Relaxed structures from a DFT study of interstitial O in a stack of monoclinic HfO2(001) between TaN(001) electrodes

They can include metastable forms and reference structures, such as a clean host or a free molecule. Learned potentials proposed many of the starting structures, and made any amorphous part.

A periodic cell (Hf60N65O121Ta65), relaxed in r2SCAN:
311
Lattice="11.465 0 0 0.1213 11.555 0 -0.4724 -0.1275 27.6599" pbc="T T T"
Ta 1.923 2.886 0.027
Ta 0.844 7.513 0.033
Ta 6.791 11.318 0
Ta 11.152 0.224 0.051
Ta 8.78 2.334 0.089
Ta 5.914 3.961 0.104
Ta 7.535 6.69 0.104
N 2.999 8.11 0.123
N 7.288 8.901 0.076
Ta 9.666 9.554 0.062
N 8.229 4.454 0.202
Ta 10.57 5.005 0.225
Ta 3.13 5.963 0.167
N 1.153 5.226 0.263
Ta 6.193 1.695 1.941
Ta 4.662 10.82 1.945
Ta 2.225 0.831 2.017
Ta 9.157 0.02 2.115
Ta 10.74 2.72 2.07
Ta 3.828 3.358 2.065
Ta 5.515 6.286 2.053
Ta 10.143 7.333 2.144
N 9.301 9.388 2.1
N 11.395 0.516 2.163
N 8.425 2.064 2.205
N 1.605 2.955 2.15
N 6.055 4.01 2.226
N 7.826 6.724 2.163
N 0.863 7.725 2.184
Ta 3.046 7.785 2.197
N 5.055 8.595 2.171
Ta 7.163 8.829 2.241
Ta 0.177 9.719 2.154
N 2.479 10.13 2.171
N 6.908 11.126 2.19
Ta 8.328 4.231 2.343
N 10.431 5.057 2.326
N 3.409 5.493 2.3
Ta 1.146 5.582 2.411
N 4.231 1.291 2.639
N 9.758 7.571 4.197
Ta 9.674 9.648 4.17
N 4.726 10.544 4.223
N 2.012 0.733 4.291
N 10.906 2.475 4.337
N 1.22 4.679 4.262
N 8.239 5.002 4.293
N 5.524 6.171 4.342
Ta 7.69 6.982 4.265
N 7.465 9.222 4.291
N 0.503 9.803 4.314
N 8.802 0.116 4.382
Ta 11.089 0.382 4.388
N 6.387 1.843 4.356
Ta 8.543 2.235 4.365
Ta 1.917 2.817 4.371
N 3.91 3.542 4.351
Ta 6.257 3.991 4.372
Ta 10.35 4.448 4.369
Ta 0.779 7.684 4.428
N 3.026 8.041 4.41
Ta 5.304 8.377 4.377
Ta 2.643 10.319 4.396
Ta 3.141 5.786 4.473
Ta 6.751 11.217 4.509
Ta 4.317 1.204 4.661
O 11.205 6.149 5.283
Ta 8.274 4.306 6.292
Ta 1.047 5.07 6.443
N 8.051 6.607 6.445
Ta 10.043 7.359 6.392
Ta 7.291 8.743 6.367
N 9.452 9.354 6.442
N 0.35 0.596 6.457
N 1.601 2.972 6.491
N 6.069 4.031 6.54
N 10.42 4.335 6.541
Ta 2.703 7.806 6.546
N 0.617 8.069 6.548
N 5.013 8.441 6.523
Ta 0.105 10.099 6.495
N 2.497 10.121 6.513
Ta 4.763 10.604 6.548
Ta 8.996 -0.026 6.604
Ta 2.4 0.845 6.558
N 8.444 2.187 6.612
Ta 10.605 2.286 6.612
Ta 3.675 3.85 6.567
N 3.807 5.994 6.556
Ta 5.832 6.297 6.629
N 7.016 10.921 6.587
Ta 6.387 1.57 6.671
N 4.322 1.887 6.765
N 8.223 4.444 8.488
Ta 10.362 4.967 8.506
Ta 3.034 5.852 8.544
N 9.889 7.13 8.538
Ta 0.576 7.195 8.48
Ta 11.252 0.511 8.59
Ta 1.99 3.111 8.61
Ta 7.718 6.552 8.642
Ta 5.47 8.331 8.601
N 7.442 8.819 8.573
Ta 9.595 9.476 8.62
N 0.16 9.799 8.63
Ta 2.183 10.331 8.607
Ta 4.397 0.863 8.665
N 2.115 0.956 8.717
N 3.898 3.874 8.692
Ta 6.086 4.222 8.661
N 4.786 10.319 8.662
Ta 6.949 11.051 8.684
Ta 8.511 1.953 8.757
N 10.558 2.711 8.815
N 1.027 5.049 8.765
N 2.618 8.097 8.786
N 5.461 6.217 8.931
N 9.017 -0.025 8.962
N 6.356 1.749 8.958
O 10.126 5.011 10.533
O 0.399 7.356 10.615
O 5.202 8.204 10.641
O 1.749 10.155 10.646
O 4.206 0.009 10.747
O 0.055 1.25 10.678
O 2.355 3.053 10.689
O 3.138 6.154 10.72
O 9.51 8.884 10.658
O 6.905 10.665 10.691
O 6.372 4.188 10.755
O 7.732 6.655 10.87
Hf 2.236 8.108 10.851
Hf 10.54 3.066 11.035
Hf 5.781 6.186 11.151
Hf 9.944 6.913 11.466
Hf 3.415 1.585 11.557
Hf 7.182 2.544 11.679
Hf 5.119 9.956 11.653
Hf 8.46 10.073 11.824
Hf 2.514 4.66 11.946
Hf 0.548 11.305 11.899
O 5.218 2.144 12.185
O 0.527 4.298 12.239
O 9.989 11.247 12.187
O 3.364 8.985 12.315
O 9.181 2.764 12.608
O 4.482 4.998 12.712
O 2.191 0.444 12.762
O 7.547 0.626 13.007
O 6.764 9.626 12.96
O 9.723 5.485 13.101
O 5.679 7.164 13.073
O 2.981 2.934 13.21
O 9.044 8.36 13.169
O 0.846 9.677 13.166
O 6.908 3.621 13.451
O 2.196 5.997 13.5
O 4.634 10.829 13.501
O -0.051 1.184 13.554
Hf 0.151 5.53 13.929
Hf 9.406 0.914 13.951
Hf 4.919 3.26 14.006
Hf 2.73 10.082 14.007
Hf 7.218 7.883 14.135
Hf 8.626 4.262 14.331
Hf 4.062 6.5 14.313
Hf 10.902 8.737 14.297
Hf 6.392 11.246 14.45
Hf 1.624 1.891 14.458
O 9.882 10.586 14.694
O 0.772 3.708 14.845
O 7.715 6.051 14.796
O 3.259 8.338 14.836
O 5.427 1.507 14.887
O 9.482 2.54 15.325
O 4.961 4.874 15.348
O 0.353 7.151 15.333
O 2.584 0.22 15.39
O 7.238 9.501 15.434
O 7.95 0.49 15.667
O 3.405 2.795 15.738
O 10.265 5.074 15.651
O 5.737 7.419 15.702
O 1.212 9.682 15.663
O 9.76 8.452 16.098
O 7.504 3.901 16.181
O 2.975 6.185 16.157
O 5.277 10.855 16.22
O 0.633 1.591 16.275
Hf 11.184 3.408 16.615
Hf 6.605 5.703 16.619
Hf 2.062 8.001 16.576
Hf 8.965 10.33 16.578
Hf 4.272 1.126 16.66
Hf 7.993 2.127 17.028
Hf 3.434 4.433 17.048
Hf 10.326 6.71 16.992
Hf 1.259 11.309 17.015
Hf 5.779 9.056 17.052
O 10.697 11.072 17.332
O 8.325 6.39 17.42
O 3.778 8.708 17.444
O 6.011 1.751 17.514
O 1.447 4.078 17.473
O 0.751 7.002 17.942
O 2.997 0.084 18.011
O 9.887 2.379 18.001
O 5.332 4.703 18.017
O 7.67 9.326 17.97
O 1.502 9.461 18.228
O 8.303 0.241 18.253
O 10.63 4.835 18.273
O 6.073 7.163 18.329
O 3.753 2.557 18.372
O 9.959 7.705 18.823
O 0.749 0.792 18.918
O 7.637 3.174 18.877
O 3.066 5.496 18.854
O 5.405 10.127 18.865
Hf 10.208 0.504 19.204
Hf 7.963 7.438 19.234
Hf 3.392 9.78 19.206
Hf 5.634 2.849 19.313
Hf 1.054 5.166 19.259
Hf 0.233 8.436 19.585
Hf 7.134 10.837 19.607
Hf 2.449 1.586 19.718
Hf 9.391 3.825 19.659
Hf 4.792 6.138 19.698
O 10.592 10.15 19.842
O 8.458 5.627 20.066
O 3.943 7.981 20.077
O 6.195 1.122 20.211
O 1.556 3.419 20.177
O 1.155 6.805 20.535
O 7.972 9.135 20.503
O 3.493 11.447 20.61
O 10.277 2.144 20.65
O 5.686 4.468 20.674
O 1.921 9.376 20.753
O 8.703 0.114 20.855
O 10.979 4.733 20.9
O 6.516 7.009 20.996
O 4.177 2.453 21.058
O 1.46 1.318 21.541
O 3.622 5.786 21.493
O 10.648 8.122 21.486
O 6.089 10.563 21.489
O 8.268 3.453 21.594
Hf 9.684 9.875 21.745
Hf 2.725 7.638 21.782
Hf 0.412 3.073 21.929
Hf 7.405 5.268 21.87
Hf 5.103 0.834 22.029
Hf 2.085 10.987 22.142
Hf 8.724 1.595 22.25
Hf 6.433 8.753 22.159
O 0.003 10.822 22.211
Hf 10.827 6.295 22.414
Hf 4.223 4.144 22.464
O 4.499 8.191 22.745
O 8.891 6.018 22.919
O 2.243 3.45 23.02
O 8.285 8.949 23.001
O 6.841 1.408 23.058
O 1.465 6.681 23.193
O 3.954 11.247 23.217
O 10.437 2.05 23.347
O 5.933 5.089 23.269
O 2.252 9.128 23.252
O -0.06 4.5 23.42
O 9.156 11.33 23.442
O 4.563 2.285 23.704
O 1.526 0.462 24.043
Hf 11.038 -0.041 24.146
O 6.115 9.504 24.072
O 10.753 7.185 24.247
O 3.607 5.09 24.322
Hf 4.057 9.427 24.399
Hf 1.613 5.021 24.511
Hf 7.881 10.208 24.637
Hf 2.717 1.899 24.651
O -0.304 9.704 24.7
Hf 1.001 8.256 24.778
Hf 6.178 1.97 25.169
Hf 5.339 5.84 25.244
Hf 10.218 2.908 25.443
O 6.557 -0.023 25.545
O 8.255 2.405 25.532
O 1.217 3.151 25.5
Hf 9.252 6.839 25.521
O 4.583 7.812 25.541
O 7.254 6.451 25.622
O 2.406 9.599 25.635
O 5.76 3.895 25.713
O 10.579 0.856 25.819
O 9.891 4.886 25.764
O 8.81 8.918 25.752
O 1.498 6.495 25.904
Ta 3.736 1.245 27.427
N 6.035 1.791 27.42
N 4.914 5.916 27.429
N 4.37 10.449 27.373
N 1.435 0.596 27.507
N 10.467 2.755 27.543
N 3.374 3.562 27.533
N 8.448 -0.031 27.597
N 9.433 7.009 27.638
Ta 4.782 8.108 27.632
N -0.07 9.651 27.645
Ta 2.294 10.133 27.638

A periodic cell (Hf60N65O121Ta65), relaxed in r2SCAN:
311
Lattice="11.465 0 0 0.1213 11.555 0 -0.4724 -0.1275 27.6599" pbc="T T T"
Ta 1.924 2.891 0.021
Ta 6.757 11.305 0.008
Ta 11.2 0.231 0.054
Ta 8.795 2.305 0.102
Ta 5.939 3.98 0.105
Ta 7.515 6.693 0.107
Ta 0.867 7.535 0.051
N 2.983 8.127 0.115
N 7.177 8.88 0.053
Ta 9.758 9.523 0.09
N 8.238 4.452 0.195
Ta 10.523 4.943 0.247
Ta 3.114 5.958 0.158
N 1.12 5.239 0.254
Ta 2.202 0.838 2.014
Ta 6.19 1.689 1.95
Ta 5.504 6.276 2.039
Ta 4.636 10.819 1.951
Ta 10.762 2.748 2.073
Ta 3.841 3.35 2.057
Ta 10.066 7.517 2.115
N 9.037 9.407 2.057
Ta 0.319 9.759 2.144
Ta 9.368 11.535 2.141
N 11.408 0.55 2.179
N 8.446 2.045 2.199
N 1.619 2.978 2.152
N 6.072 3.999 2.226
N 7.768 6.724 2.155
N 0.732 7.635 2.217
Ta 2.946 7.763 2.183
N 4.959 8.532 2.161
Ta 7.081 8.848 2.239
N 2.5 10.111 2.179
N 6.849 11.132 2.191
Ta 8.346 4.233 2.335
N 10.448 5.099 2.328
N 3.431 5.481 2.296
Ta 1.191 5.542 2.407
N 4.221 1.285 2.643
Ta 9.705 9.615 4.09
Ta 7.662 6.98 4.248
N 9.692 7.562 4.17
N 4.717 10.549 4.231
N 2.017 0.742 4.298
N 10.908 2.488 4.336
N 1.226 4.682 4.277
N 8.227 5.004 4.281
N 5.497 6.163 4.338
N 7.427 9.213 4.291
N 0.488 9.817 4.331
N 8.817 0.085 4.364
Ta 11.124 0.406 4.418
N 6.395 1.836 4.352
Ta 8.562 2.216 4.353
Ta 1.924 2.825 4.388
N 3.918 3.542 4.352
Ta 6.262 3.979 4.365
Ta 10.356 4.47 4.351
Ta 0.836 7.7 4.443
N 3.017 8.046 4.404
Ta 5.273 8.371 4.376
Ta 2.639 10.33 4.409
Ta 3.172 5.786 4.473
Ta 6.75 11.206 4.489
Ta 4.319 1.213 4.666
O 11.211 6.183 5.255
Ta 8.278 4.309 6.279
Ta 1.047 5.089 6.435
N 8.054 6.614 6.435
Ta 10.035 7.391 6.36
Ta 7.287 8.75 6.356
N 9.454 9.371 6.412
N 0.353 0.615 6.473
N 1.604 2.982 6.497
N 6.071 4.034 6.534
N 10.424 4.359 6.531
N 5.018 8.448 6.526
Ta 0.116 10.111 6.52
N 2.509 10.133 6.523
Ta 4.772 10.615 6.547
Ta 9.006 -0.028 6.585
Ta 2.407 0.85 6.568
N 8.45 2.188 6.602
Ta 10.603 2.308 6.611
Ta 3.677 3.853 6.568
N 3.808 5.999 6.565
Ta 5.831 6.297 6.634
Ta 2.714 7.817 6.553
N 0.621 8.082 6.553
N 7.023 10.929 6.578
Ta 6.394 1.574 6.671
N 4.327 1.893 6.774
N 8.227 4.443 8.479
Ta 10.37 4.97 8.5
Ta 3.034 5.858 8.548
N 9.895 7.129 8.501
Ta 0.575 7.201 8.473
Ta 11.244 0.52 8.593
Ta 1.983 3.121 8.611
Ta 7.722 6.552 8.63
Ta 5.479 8.338 8.602
N 7.444 8.823 8.568
Ta 9.594 9.477 8.609
Ta 2.155 10.333 8.618
Ta 4.406 0.865 8.668
N 2.124 0.96 8.724
N 3.895 3.882 8.692
Ta 6.092 4.223 8.658
N 0.151 9.805 8.659
N 4.812 10.326 8.658
Ta 6.963 11.061 8.679
Ta 8.515 1.965 8.752
N 10.574 2.723 8.808
N 1.03 5.06 8.767
N 2.61 8.107 8.797
N 5.467 6.221 8.932
N 9.022 -0.014 8.954
N 6.361 1.758 8.956
O 10.126 5.017 10.527
O 0.389 7.355 10.611
O 5.218 8.208 10.64
O 4.204 0.01 10.744
O 0.046 1.252 10.681
O 2.355 3.055 10.689
O 3.133 6.162 10.722
O 9.504 8.871 10.654
O 1.745 10.159 10.662
O 6.908 10.675 10.688
O 6.376 4.189 10.752
O 7.739 6.653 10.868
Hf 2.223 8.112 10.859
Hf 10.539 3.074 11.036
Hf 5.791 6.188 11.148
Hf 9.945 6.913 11.473
Hf 3.412 1.587 11.557
Hf 5.122 9.959 11.649
Hf 7.185 2.544 11.677
Hf 8.462 10.065 11.814
Hf 2.516 4.663 11.946
Hf 0.544 11.31 11.906
O 5.217 2.145 12.182
O 0.527 4.301 12.238
O 9.986 11.241 12.189
O 3.37 8.983 12.313
O 9.183 2.765 12.608
O 4.482 4.998 12.711
O 2.192 0.448 12.765
O 7.546 0.633 13.01
O 6.768 9.626 12.956
O 9.725 5.482 13.104
O 5.684 7.162 13.073
O 2.981 2.934 13.21
O 9.047 8.358 13.171
O 0.848 9.677 13.168
O 6.909 3.622 13.449
O 2.197 5.995 13.503
O 4.637 10.829 13.499
O -0.052 1.182 13.558
Hf 0.153 5.528 13.932
Hf 9.404 0.911 13.952
Hf 4.921 3.259 14.003
Hf 2.734 10.08 14.006
Hf 7.22 7.882 14.135
Hf 8.627 4.26 14.332
Hf 4.066 6.498 14.313
Hf 10.905 8.737 14.3
Hf 6.394 11.245 14.448
Hf 1.626 1.89 14.46
O 9.885 10.586 14.698
O 0.771 3.705 14.845
O 7.717 6.05 14.797
O 3.26 8.337 14.834
O 5.427 1.506 14.886
O 9.482 2.538 15.327
O 4.962 4.872 15.347
O 0.354 7.149 15.334
O 2.586 0.217 15.39
O 7.24 9.499 15.435
O 7.951 0.488 15.669
O 3.405 2.793 15.738
O 10.266 5.072 15.653
O 5.738 7.418 15.701
O 1.212 9.68 15.663
O 9.763 8.451 16.102
O 7.505 3.898 16.182
O 2.978 6.183 16.158
O 5.28 10.854 16.22
O 0.635 1.589 16.277
Hf 11.185 3.404 16.616
Hf 6.606 5.702 16.619
Hf 2.063 7.998 16.576
Hf 8.967 10.328 16.581
Hf 4.273 1.123 16.659
Hf 7.994 2.125 17.029
Hf 3.435 4.431 17.047
Hf 10.326 6.707 16.994
Hf 1.26 11.306 17.016
Hf 5.781 9.055 17.052
O 10.698 11.07 17.335
O 8.325 6.388 17.421
O 3.78 8.709 17.441
O 6.012 1.748 17.514
O 1.448 4.077 17.472
O 0.752 6.999 17.942
O 2.998 0.081 18.01
O 9.889 2.375 18.003
O 5.333 4.701 18.016
O 7.672 9.322 17.973
O 1.502 9.457 18.228
O 8.304 0.238 18.256
O 10.631 4.831 18.275
O 6.073 7.16 18.329
O 3.754 2.555 18.371
O 9.96 7.695 18.83
O 0.75 0.786 18.922
O 7.638 3.169 18.878
O 3.067 5.491 18.854
O 5.407 10.124 18.867
Hf 10.21 0.498 19.209
Hf 7.963 7.434 19.236
Hf 3.393 9.778 19.205
Hf 5.635 2.845 19.313
Hf 1.055 5.163 19.258
Hf 0.234 8.433 19.586
Hf 7.136 10.832 19.61
Hf 2.451 1.585 19.718
Hf 9.392 3.82 19.661
Hf 4.793 6.134 19.696
O 10.588 10.141 19.843
O 8.454 5.621 20.065
O 3.94 7.976 20.072
O 6.197 1.119 20.213
O 1.556 3.417 20.178
O 1.16 6.802 20.532
O 7.975 9.13 20.51
O 3.494 11.444 20.609
O 10.278 2.14 20.652
O 5.686 4.464 20.672
O 1.921 9.375 20.751
O 8.704 0.108 20.858
O 10.978 4.731 20.903
O 6.515 7.007 20.997
O 4.178 2.45 21.059
O 1.468 1.32 21.543
O 3.624 5.784 21.494
O 10.658 8.119 21.498
O 6.093 10.56 21.494
O 8.266 3.446 21.596
Hf 2.726 7.634 21.777
Hf 9.687 9.868 21.753
Hf 0.412 3.07 21.929
Hf 7.402 5.262 21.867
Hf 5.106 0.831 22.031
Hf 2.084 10.987 22.137
Hf 6.438 8.75 22.165
O 0.001 10.837 22.197
Hf 8.72 1.586 22.253
Hf 10.821 6.287 22.422
Hf 4.219 4.139 22.464
O 4.498 8.199 22.737
O 8.888 6.013 22.915
O 2.242 3.446 23.022
O 8.289 8.938 23.012
O 6.84 1.401 23.065
O 1.468 6.679 23.195
O 2.249 9.125 23.246
O 3.952 11.247 23.217
O 10.436 2.041 23.347
O 5.929 5.087 23.266
O -0.058 4.493 23.424
O 9.151 11.322 23.447
O 4.565 2.28 23.706
O 1.524 0.459 24.042
Hf 11.037 -0.048 24.141
O 6.116 9.5 24.081
O 3.604 5.079 24.326
O 10.758 7.155 24.264
Hf 4.056 9.425 24.395
Hf 1.611 5.023 24.523
Hf 2.719 1.896 24.644
O 11.143 9.68 24.648
Hf 7.89 10.19 24.653
Hf 1.004 8.255 24.76
Hf 6.178 1.958 25.182
Hf 5.341 5.831 25.237
Hf 10.211 2.898 25.436
O 8.255 2.385 25.541
O 1.221 3.145 25.499
Hf 9.252 6.832 25.54
O 4.555 7.797 25.523
O 6.578 -0.036 25.568
O 7.251 6.456 25.618
O 2.394 9.609 25.623
O 5.77 3.888 25.709
O 10.571 0.836 25.816
O 9.886 4.872 25.771
O 8.824 8.913 25.782
O 1.508 6.517 25.904
Ta 3.73 1.243 27.431
N 6.041 1.788 27.434
N 4.898 5.918 27.416
N 4.343 10.458 27.379
N 1.451 0.631 27.472
N 10.478 2.74 27.528
N 3.382 3.567 27.544
N 9.43 6.992 27.649
Ta 4.721 8.081 27.618
N 0.004 9.655 27.592
Ta 2.262 10.148 27.624
N 8.467 -0.07 27.656

A periodic cell (Hf60N65O121Ta65), relaxed in r2SCAN:
311
Lattice="11.465 0 0 0.1213 11.555 0 -0.4724 -0.1275 27.6599" pbc="T T T"
N 8.981 0.07 0.035
Ta 8.809 2.441 0.037
N 7.289 8.999 0.045
Ta 2.74 10.292 0.003
Ta 6.8 11.244 0.006
Ta 11.184 0.148 0.067
Ta 1.824 3.07 0.128
Ta 5.938 3.854 0.074
Ta 3.174 5.939 0.115
Ta 7.552 6.782 0.084
N 3.07 8.129 0.098
Ta 9.76 9.521 0.077
N 8.14 4.518 0.199
Ta 10.313 4.763 0.223
Ta 0.976 7.472 0.164
N 1.13 5.217 0.317
Ta 6.212 1.737 1.953
Ta 5.64 6.393 1.991
Ta 4.572 10.745 2.017
Ta 2.159 0.76 2.084
Ta 10.678 2.702 2.073
Ta 3.691 3.659 2.142
Ta 10.028 7.447 2.138
N 9.238 9.488 2.139
Ta 0.223 9.669 2.131
Ta 9.18 0.072 2.163
N 11.364 0.488 2.167
N 8.423 2.084 2.179
N 1.494 2.952 2.226
N 5.975 4.054 2.206
N 3.55 5.773 2.244
N 7.854 6.741 2.156
Ta 2.837 7.839 2.157
N 4.97 8.54 2.167
Ta 7.144 8.873 2.228
N 2.387 10.07 2.2
N 6.852 11.165 2.159
N 4.154 1.419 2.331
N 10.384 4.99 2.311
N 0.653 7.434 2.324
Ta 8.207 4.252 2.37
Ta 1.34 5.269 2.481
N 9.63 7.594 4.182
N 4.653 10.53 4.227
N 1.935 0.829 4.303
N 6.285 1.831 4.276
N 10.602 2.425 4.341
N 3.971 3.561 4.331
O 0.733 4.366 4.275
N 8.077 5.031 4.303
N 5.53 6.216 4.322
Ta 7.642 7.017 4.255
N 7.405 9.254 4.281
Ta 9.692 9.639 4.256
N 0.468 9.751 4.306
N 8.719 0.071 4.374
Ta 11.105 0.402 4.363
Ta 8.445 2.207 4.385
Ta 1.988 2.905 4.375
Ta 6.188 3.963 4.367
Ta 10.17 4.456 4.357
Ta 3.34 5.821 4.448
N 3.027 8.034 4.388
Ta 5.277 8.41 4.359
Ta 2.568 10.359 4.406
Ta 4.273 1.172 4.531
Ta 0.885 7.587 4.487
Ta 6.698 11.227 4.51
N 11.181 6.151 5.17
Ta 8.185 4.316 6.285
Ta 10.059 7.282 6.341
Ta 0.973 5.105 6.385
N 8.017 6.636 6.435
Ta 7.257 8.761 6.352
N 0.302 0.602 6.463
Ta 2.36 0.852 6.531
N 1.556 2.981 6.478
Ta 3.633 3.867 6.505
N 6.007 4.048 6.534
N 10.33 4.342 6.531
N 4.991 8.47 6.52
N 9.428 9.329 6.468
Ta 0.07 10.098 6.473
N 2.46 10.137 6.517
Ta 4.73 10.627 6.533
Ta 8.934 -0.019 6.604
Ta 6.337 1.6 6.618
N 4.275 1.876 6.638
N 8.387 2.197 6.611
Ta 10.54 2.284 6.613
N 3.798 6.007 6.564
Ta 2.712 7.821 6.566
N 0.602 8.091 6.557
N 6.961 10.932 6.581
Ta 5.811 6.331 6.656
N 8.181 4.444 8.49
Ta 10.321 4.961 8.493
Ta 3.005 5.84 8.527
N 9.878 7.103 8.501
Ta 0.565 7.205 8.464
Ta 11.211 0.519 8.585
Ta 4.353 0.893 8.622
Ta 1.927 3.119 8.583
N 3.854 3.829 8.632
Ta 7.699 6.567 8.634
Ta 5.442 8.334 8.607
N 7.412 8.838 8.563
Ta 9.573 9.515 8.607
N 0.14 9.82 8.612
N 4.744 10.338 8.641
Ta 2.16 10.354 8.601
N 2.075 0.974 8.697
Ta 6.055 4.221 8.659
N 0.988 5.066 8.705
Ta 6.904 11.068 8.675
Ta 8.48 1.962 8.751
N 10.546 2.725 8.813
N 2.593 8.107 8.796
N 6.315 1.755 8.892
N 5.44 6.213 8.947
N 8.977 -0.019 8.975
O 10.115 5.015 10.523
O 0.371 7.365 10.597
O 5.203 8.215 10.647
O 9.488 8.883 10.633
O 1.724 10.167 10.637
O 4.193 0.031 10.722
O 0.03 1.25 10.672
O 2.337 3.065 10.67
O 6.346 4.18 10.746
O 3.096 6.15 10.703
O 6.884 10.69 10.684
Hf 2.21 8.114 10.846
O 7.732 6.654 10.87
Hf 10.528 3.072 11.031
Hf 5.786 6.191 11.148
Hf 3.407 1.601 11.543
Hf 9.937 6.917 11.465
Hf 5.106 9.977 11.643
Hf 7.182 2.55 11.701
Hf 8.451 10.081 11.801
Hf 2.506 4.665 11.946
Hf 0.543 11.316 11.902
O 5.214 2.147 12.183
O 0.519 4.306 12.235
O 9.984 11.241 12.192
O 3.352 9.006 12.298
O 9.181 2.771 12.616
O 4.477 5.005 12.707
O 2.193 0.456 12.752
O 6.763 9.633 12.947
O 7.547 0.641 13.006
O 9.724 5.49 13.101
O 5.682 7.166 13.074
O 2.979 2.939 13.204
O 9.048 8.37 13.158
O 0.846 9.686 13.166
O 6.907 3.638 13.455
O 2.196 6.001 13.5
O 4.637 10.837 13.496
O -0.05 1.19 13.554
Hf 0.154 5.536 13.93
Hf 9.409 0.916 13.955
Hf 4.915 3.264 14.006
Hf 2.733 10.086 14.003
Hf 7.223 7.889 14.127
Hf 8.634 4.267 14.337
Hf 4.068 6.5 14.312
Hf 10.906 8.741 14.296
Hf 6.397 11.248 14.446
Hf 1.629 1.894 14.457
O 9.897 10.592 14.699
O 0.781 3.713 14.845
O 7.727 6.061 14.797
O 3.266 8.341 14.825
O 5.436 1.512 14.882
O 9.492 2.542 15.33
O 4.972 4.877 15.347
O 0.362 7.156 15.332
O 2.594 0.225 15.383
O 7.251 9.505 15.428
O 7.959 0.493 15.666
O 3.417 2.799 15.734
O 10.276 5.077 15.652
O 5.748 7.424 15.7
O 1.225 9.686 15.662
O 9.774 8.456 16.102
O 7.518 3.906 16.184
O 2.987 6.187 16.157
O 5.291 10.859 16.217
O 0.645 1.594 16.275
Hf 11.2 3.411 16.619
Hf 6.62 5.71 16.62
Hf 2.077 8.005 16.574
Hf 8.982 10.336 16.581
Hf 4.289 1.13 16.659
Hf 8.012 2.132 17.033
Hf 10.343 6.714 16.995
Hf 5.8 9.059 17.049
Hf 1.275 11.312 17.015
Hf 3.45 4.437 17.051
O 10.715 11.076 17.335
O 8.343 6.389 17.422
O 3.797 8.713 17.434
O 6.029 1.754 17.513
O 1.464 4.075 17.478
O 0.771 7.002 17.942
O 3.015 0.085 18.004
O 9.909 2.379 18.008
O 5.352 4.704 18.016
O 7.691 9.327 17.967
O 1.522 9.461 18.227
O 8.325 0.245 18.255
O 10.649 4.836 18.276
O 6.094 7.162 18.328
O 3.775 2.561 18.372
O 9.983 7.696 18.833
O 0.771 0.796 18.921
O 7.66 3.174 18.882
O 3.087 5.491 18.856
O 5.429 10.128 18.863
Hf 10.231 0.507 19.211
Hf 7.986 7.43 19.238
Hf 3.417 9.778 19.2
Hf 5.658 2.85 19.318
Hf 1.072 5.167 19.265
Hf 0.26 8.433 19.588
Hf 7.161 10.834 19.607
Hf 2.472 1.592 19.718
Hf 9.416 3.827 19.671
Hf 4.817 6.131 19.698
O 10.613 10.143 19.835
O 8.477 5.622 20.076
O 3.966 7.973 20.064
O 6.222 1.121 20.21
O 1.585 3.426 20.191
O 1.197 6.807 20.53
O 8.006 9.131 20.5
O 3.524 11.452 20.597
O 10.306 2.148 20.661
O 5.717 4.467 20.676
O 1.957 9.378 20.751
O 8.733 0.117 20.86
O 11 4.744 20.908
O 6.543 7.003 20.997
O 4.21 2.455 21.066
O 1.501 1.323 21.544
O 3.648 5.777 21.499
O 10.699 8.121 21.505
O 6.126 10.559 21.485
O 8.289 3.446 21.607
Hf 9.725 9.872 21.743
Hf 2.755 7.632 21.774
Hf 0.441 3.077 21.939
Hf 7.426 5.261 21.884
Hf 5.14 0.829 22.029
Hf 2.131 10.993 22.128
Hf 6.472 8.747 22.152
O 0.048 10.837 22.178
Hf 8.751 1.59 22.268
Hf 4.243 4.139 22.482
Hf 10.849 6.297 22.458
O 4.53 8.202 22.719
O 8.919 6.014 22.938
O 8.332 8.926 22.99
O 6.865 1.383 23.076
O 2.277 3.425 23.06
O 1.509 6.707 23.217
O 2.285 9.128 23.247
O 4.002 11.217 23.194
O 5.951 5.076 23.277
O 10.47 2.038 23.36
O 0.007 4.516 23.401
O 9.197 11.31 23.442
O 4.574 2.252 23.72
O 1.583 0.474 24.046
Hf -0.375 -0.043 24.116
O 6.167 9.47 24.07
O 3.625 5.088 24.338
O 10.813 7.139 24.329
Hf 4.109 9.419 24.38
Hf 1.634 5.028 24.551
O -0.258 9.67 24.608
Hf 7.952 10.15 24.638
Hf 2.749 1.91 24.698
Hf 1.084 8.281 24.762
Hf 6.169 1.894 25.203
Hf 5.36 5.825 25.276
Hf 10.245 2.826 25.535
O 1.264 3.155 25.536
O 4.592 7.796 25.513
O 6.625 -0.105 25.574
O 8.259 2.35 25.55
O 7.276 6.453 25.598
Hf 9.275 6.772 25.562
O 2.454 9.629 25.631
O 5.777 3.849 25.703
O 10.624 0.747 25.824
O 9.957 4.834 25.766
O 8.9 8.88 25.762
O 1.52 6.534 25.93
N 6.127 1.708 27.434
N 4.975 5.891 27.449
N 4.36 10.526 27.441
N 1.564 0.768 27.572
Ta 3.845 1.27 27.553
N 10.586 2.589 27.595
N 3.378 3.508 27.592
Ta 4.772 8.126 27.622
N 0.039 9.527 27.559
N 9.505 6.956 27.655
